Relaxed point defects in Mo3TeS5 (Cmc21)

Each is one defect in a periodic cell, named by the atoms that it adds and removes. Nearby atoms may have rearranged, and its site needn't be the most stable one. Unless it was free, the lattice is the bulk crystal's, which may come from another functional.

One interstitial H atom (HMo18S30Te6, charge -1), loosely relaxed in r2SCAN+rVV10:
55
Lattice="-9.6713 0 0 -4.8356 8.3782 0 0 0 -12.9785" pbc="T T T"
S -6.486 3.66 -11.263
S -3.242 3.668 -11.255
S -11.314 6.461 -11.254
S -8.075 6.459 -11.255
S -8.078 0.869 -11.25
S -4.854 0.885 -11.173
S -1.648 0.87 -11.248
S -9.704 3.681 -11.171
S -4.855 6.469 -11.172
Mo -9.694 1.766 -9.703
Mo -6.502 1.828 -9.701
Mo -3.206 1.833 -9.69
Mo -11.341 4.623 -9.694
Mo -8.044 4.62 -9.698
Mo -4.86 4.556 -9.701
Mo -9.69 7.35 -9.704
Mo -12.876 7.415 -9.687
Mo -6.5 7.411 -9.696
S -8.084 0.888 -8.157
S -1.636 0.875 -8.154
S -6.476 3.666 -8.158
S -3.253 3.681 -8.154
S -11.303 6.463 -8.154
S -8.083 6.468 -8.159
Te -4.854 0.873 -7.768
Te -9.692 3.667 -7.769
Te -4.852 6.457 -7.766
S -6.492 1.887 -4.786
S -3.265 1.912 -4.822
S -11.317 4.68 -4.772
S -8.086 4.661 -4.782
S -6.487 7.443 -4.821
S -12.92 7.48 -4.773
S -9.683 1.885 -4.701
S -4.87 4.67 -4.704
S -9.712 7.452 -4.713
Mo -1.695 0.923 -3.322
Mo -4.859 0.997 -3.255
Mo -8.054 6.515 -3.254
Mo -8.055 0.956 -3.199
Mo -6.515 3.72 -3.219
Mo -3.23 3.725 -3.231
Mo -9.691 3.78 -3.201
Mo -11.357 6.52 -3.22
Mo -4.876 6.582 -3.237
S -6.449 1.877 -1.692
S -3.21 1.873 -1.715
S -11.321 4.675 -1.684
S -8.076 4.695 -1.684
S -12.927 7.471 -1.683
S -6.477 7.506 -1.724
Te -4.869 4.685 -1.303
Te -9.69 7.478 -1.318
Te -9.642 1.933 -1.183
H -8.303 2.657 -0.297

One interstitial H atom (HMo18S30Te6, atomic moments summing to 0.8 μB), loosely relaxed in r2SCAN+rVV10:
55
Lattice="-9.6713 0 0 -4.8356 8.3782 0 0 0 -12.9785" pbc="T T T"
S -6.484 3.664 -11.257
S -3.243 3.668 -11.253
S -11.315 6.46 -11.252
S -8.077 6.461 -11.254
S -8.078 0.864 -11.243
S -4.857 0.885 -11.172
S -1.647 0.872 -11.248
S -9.704 3.684 -11.158
S -4.858 6.47 -11.172
Mo -9.695 1.765 -9.7
Mo -6.502 1.827 -9.699
Mo -3.208 1.831 -9.691
Mo -11.343 4.624 -9.692
Mo -8.044 4.624 -9.693
Mo -4.859 4.558 -9.705
Mo -12.878 7.412 -9.688
Mo -9.692 7.352 -9.704
Mo -6.501 7.412 -9.696
S -8.086 0.885 -8.156
S -1.637 0.875 -8.154
S -6.473 3.668 -8.158
S -3.255 3.679 -8.155
S -11.305 6.463 -8.152
S -8.086 6.471 -8.157
Te -4.856 0.874 -7.771
Te -9.693 3.667 -7.769
Te -4.854 6.455 -7.77
S -6.492 1.885 -4.785
S -3.257 1.904 -4.822
S -11.31 4.682 -4.776
S -8.084 4.668 -4.786
S -6.481 7.449 -4.823
S -12.909 7.479 -4.776
S -9.689 1.88 -4.7
S -4.865 4.67 -4.703
S -9.705 7.458 -4.714
Mo -1.696 0.918 -3.308
Mo -4.857 0.996 -3.252
Mo -8.053 6.523 -3.25
Mo -8.059 0.939 -3.208
Mo -6.514 3.723 -3.224
Mo -3.215 3.732 -3.231
Mo -9.697 3.785 -3.215
Mo -11.346 6.52 -3.219
Mo -4.859 6.586 -3.237
S -6.446 1.872 -1.7
S -3.219 1.878 -1.719
S -11.313 4.675 -1.681
S -8.077 4.702 -1.697
S -12.919 7.465 -1.68
S -6.469 7.489 -1.718
Te -4.864 4.684 -1.301
Te -9.688 7.481 -1.308
Te -9.637 1.932 -1.183
H -8.383 2.652 -0.32

One interstitial H atom (HMo48S80Te16, charge +1), relaxed in r2SCAN+rVV10:
145
Lattice="-9.6713 -11.171 0 9.6713 -11.171 0 -9.6713 0 12.9785" pbc="T T T"
H 0.001 -18.611 0.566
S -1.626 -21.435 1.711
S -3.231 -18.627 1.712
S -1.627 -15.818 1.713
S 1.631 -15.818 1.713
S -6.452 -13.048 1.711
S -3.219 -13.037 1.712
S 3.224 -13.038 1.712
S 6.457 -13.047 1.711
S -8.041 -10.264 1.711
S -1.619 -10.252 1.711
S 1.622 -10.251 1.71
S -6.436 -7.457 1.712
S -3.209 -7.458 1.71
S 3.212 -7.458 1.71
S -1.615 -4.667 1.709
S 1.62 -4.667 1.709
S -4.839 -15.822 1.791
S 0.002 -13.032 1.796
S -4.838 -10.236 1.794
S 4.841 -10.236 1.794
S 0.002 -7.448 1.788
S -4.828 -4.651 1.791
S 0.002 -1.866 1.79
S 0.001 -18.612 1.939
Mo -3.184 -20.463 3.277
Mo -4.844 -17.735 3.261
Mo -1.697 -17.642 3.283
Mo -6.484 -14.883 3.272
Mo -3.193 -14.872 3.274
Mo 0.001 -14.942 3.268
Mo 3.196 -14.872 3.274
Mo -8.02 -12.094 3.272
Mo -4.838 -12.147 3.262
Mo -1.648 -12.086 3.274
Mo 1.651 -12.086 3.272
Mo 4.841 -12.147 3.262
Mo -9.67 -9.411 3.268
Mo 0.001 -9.356 3.259
Mo -6.485 -9.293 3.279
Mo -3.187 -9.294 3.271
Mo 3.19 -9.294 3.272
Mo -4.825 -6.563 3.261
Mo -7.972 -6.471 3.281
Mo -1.642 -6.504 3.271
Mo 1.645 -6.504 3.27
Mo 0.002 -3.773 3.259
Mo -3.184 -3.711 3.27
Mo -1.648 -0.923 3.273
S -6.451 -18.623 4.813
S -3.245 -18.621 4.825
S -8.063 -15.833 4.812
S -1.618 -15.81 4.826
S 1.622 -15.811 4.825
S -6.443 -13.042 4.814
S -3.23 -13.031 4.815
S 3.234 -13.031 4.814
S -11.286 -10.26 4.824
S -8.053 -10.26 4.824
S -1.607 -10.243 4.812
S 1.61 -10.243 4.812
S -3.218 -7.452 4.812
S -6.423 -7.449 4.825
S -1.604 -4.661 4.812
S -3.224 -1.871 4.814
Te -4.842 -15.835 5.201
Te -9.67 -13.051 5.2
Te 0.002 -13.036 5.201
Te -4.832 -10.25 5.201
Te 4.834 -10.25 5.201
Te -9.671 -7.456 5.174
Te 0.001 -7.46 5.2
Te -4.826 -4.664 5.201
S -6.453 -20.446 8.184
S -8.051 -17.651 8.185
S -6.457 -14.859 8.187
S -3.219 -14.861 8.186
S -11.291 -12.066 8.188
S -8.053 -12.066 8.187
S -1.624 -12.071 8.184
S 1.623 -12.07 8.184
S -12.887 -9.274 8.187
S -6.458 -9.274 8.187
S -3.221 -9.275 8.184
S -11.291 -6.482 8.186
S -8.053 -6.482 8.186
S -1.622 -6.48 8.185
S -6.453 -3.691 8.186
S -3.215 -3.687 8.188
S -4.836 -17.665 8.266
S -9.672 -14.869 8.266
S 0 -14.873 8.265
S -14.504 -12.08 8.266
S -4.839 -12.08 8.266
S -9.672 -9.285 8.265
S -0.001 -9.292 8.262
S -4.836 -6.494 8.266
Mo -8.018 -21.404 9.743
Mo -6.482 -18.61 9.746
Mo -9.672 -18.55 9.727
Mo -11.317 -15.814 9.747
Mo -8.026 -15.814 9.747
Mo -4.837 -15.756 9.736
Mo -1.647 -15.815 9.745
Mo -12.859 -13.022 9.748
Mo -9.671 -12.961 9.737
Mo -6.483 -13.022 9.747
Mo -3.193 -13.024 9.746
Mo 0 -12.962 9.733
Mo -14.505 -10.17 9.735
Mo -11.317 -10.229 9.746
Mo -8.027 -10.228 9.747
Mo -4.838 -10.17 9.735
Mo -1.654 -10.234 9.742
Mo -12.861 -7.437 9.747
Mo -9.672 -7.377 9.736
Mo -6.483 -7.437 9.746
Mo -3.19 -7.439 9.747
Mo -8.024 -4.644 9.746
Mo -4.834 -4.585 9.736
Mo -6.479 -1.854 9.745
S -11.279 -17.66 11.282
S -8.065 -17.661 11.282
S -12.898 -14.866 11.287
S -6.446 -14.866 11.287
S -3.228 -14.868 11.286
S -11.28 -12.072 11.287
S -8.063 -12.072 11.287
S -1.613 -12.078 11.283
S -16.113 -9.282 11.285
S -12.898 -9.281 11.286
S -6.446 -9.28 11.286
S -3.231 -9.283 11.285
S -11.281 -6.487 11.286
S -8.063 -6.488 11.286
S -6.443 -3.696 11.286
S -8.059 -0.907 11.282
Te -9.672 -20.462 11.652
Te -4.835 -17.654 11.673
Te -9.67 -14.856 11.672
Te -14.506 -12.068 11.674
Te -4.837 -12.067 11.674
Te -9.672 -9.274 11.674
Te -4.836 -6.483 11.673
Te -9.67 -3.689 11.671
